Relaxed surfaces of Pd2YSn (Fm-3m)

Miller indices refer to the conventional cell with roughly a = 6.7 Å. A slab's termination, or an adsorbate's site, needn't be the most stable one. Unless it was free, the lattice is the bulk crystal's, which may come from another functional.

A (110) slab (6 Pd, 3 Sn and 3 Y atoms), relaxed in RPBE:
12
Lattice="4.8529 0 0 0 6.863 0 0 0 20.1529" pbc="T T F"
Y 0 0 7.578
Sn 0 3.431 7.686
Pd 2.426 1.791 7.772
Pd 2.426 5.072 7.772
Sn 2.426 0 10.076
Pd 0 1.557 10.076
Y 2.426 3.431 10.076
Pd 0 5.306 10.076
Pd 2.426 1.791 12.381
Pd 2.426 5.072 12.381
Sn 0 3.431 12.467
Y 0 0 12.574

A (110) slab with O added as an adsorbate (1 O, 12 Pd, 6 Sn and 6 Y atoms), relaxed in RPBE with the first 16 atoms held:
25
Lattice="4.8529 6.863 0 -4.8529 6.863 0 0 0 20.1529" pbc="T T F"
Y 0 0 6.328
Y 0 6.863 6.328
Sn 0 3.431 6.436
Sn 0 10.294 6.436
Pd -2.426 5.072 6.522
Pd 2.426 5.072 6.522
Pd -2.426 8.654 6.522
Pd 2.426 8.654 6.522
Pd 0 1.557 8.826
Y -2.426 3.431 8.826
Y 2.426 3.431 8.826
Pd 0 5.306 8.826
Sn -2.426 6.863 8.826
Sn 2.426 6.863 8.826
Pd 0 8.42 8.826
Pd 0 12.169 8.826
Pd 2.427 5.288 11.058
Pd 2.427 8.438 11.058
Sn 0 3.432 11.181
Sn 0 10.294 11.181
Pd -2.426 4.492 11.434
Pd -2.426 9.234 11.434
Y -4.417 6.863 11.472
Y -0.435 6.863 11.471
O -2.426 6.863 12.234

A (110) slab (12 Pd, 6 Sn and 6 Y atoms), relaxed in RPBE with the first 16 atoms held:
24
Lattice="4.8529 6.863 0 -4.8529 6.863 0 0 0 20.1529" pbc="T T F"
Y 0 0 6.328
Y 0 6.863 6.328
Sn 0 3.431 6.436
Sn 0 10.294 6.436
Pd -2.426 5.072 6.522
Pd 2.426 5.072 6.522
Pd -2.426 8.654 6.522
Pd 2.426 8.654 6.522
Pd 0 1.557 8.826
Y -2.426 3.431 8.826
Y 2.426 3.431 8.826
Pd 0 5.306 8.826
Sn -2.426 6.863 8.826
Sn 2.426 6.863 8.826
Pd 0 8.42 8.826
Pd 0 12.169 8.826
Pd -2.426 5.062 11.125
Pd 2.426 5.089 11.126
Pd 2.426 8.637 11.126
Pd -2.426 8.664 11.125
Sn 0 3.433 11.213
Sn 0 10.293 11.213
Y -4.845 6.863 11.311
Y -0.007 6.863 11.311

A (110) slab with CO added as an adsorbate (1 C, 1 O, 12 Pd, 6 Sn and 6 Y atoms), relaxed in RPBE with the first 16 atoms held:
26
Lattice="4.8529 6.863 0 -4.8529 6.863 0 0 0 20.1529" pbc="T T F"
Y 0 0 6.328
Y 0 6.863 6.328
Sn 0 3.431 6.436
Sn 0 10.294 6.436
Pd -2.426 5.072 6.522
Pd 2.426 5.072 6.522
Pd -2.426 8.654 6.522
Pd 2.426 8.654 6.522
Pd 0 1.557 8.826
Y -2.426 3.431 8.826
Y 2.426 3.431 8.826
Pd 0 5.306 8.826
Sn -2.426 6.863 8.826
Sn 2.426 6.863 8.826
Pd 0 8.42 8.826
Pd 0 12.169 8.826
Pd 2.391 5.1 11.11
Pd 2.391 8.626 11.11
Sn -0.031 3.419 11.177
Sn -0.031 10.307 11.177
Pd -2.464 4.867 11.308
Y -4.801 6.863 11.348
Pd -2.464 8.859 11.308
Y -0.032 6.863 11.4
C -2.58 6.863 12.353
O -1.6 6.863 13.138

A (110) slab with CO added as an adsorbate (1 C, 1 O, 12 Pd, 6 Sn and 6 Y atoms), relaxed in RPBE with the first 16 atoms held:
26
Lattice="4.8529 6.863 0 -4.8529 6.863 0 0 0 20.1529" pbc="T T F"
Y 0 0 6.328
Y 0 6.863 6.328
Sn 0 3.431 6.436
Sn 0 10.294 6.436
Pd -2.426 5.072 6.522
Pd 2.426 5.072 6.522
Pd -2.426 8.654 6.522
Pd 2.426 8.654 6.522
Pd 0 1.557 8.826
Y -2.426 3.431 8.826
Y 2.426 3.431 8.826
Pd 0 5.306 8.826
Sn -2.426 6.863 8.826
Sn 2.426 6.863 8.826
Pd 0 8.42 8.826
Pd 0 12.169 8.826
Pd -2.427 5.116 11.109
Pd -2.427 8.55 11.093
Pd 2.426 8.711 11.089
Sn 0.002 3.36 11.178
Sn -0.002 10.224 11.178
Y 0.081 6.769 11.315
Y 4.771 6.769 11.315
Pd 2.426 4.761 11.843
C 2.423 5.681 13.516
O 2.42 6.044 14.624
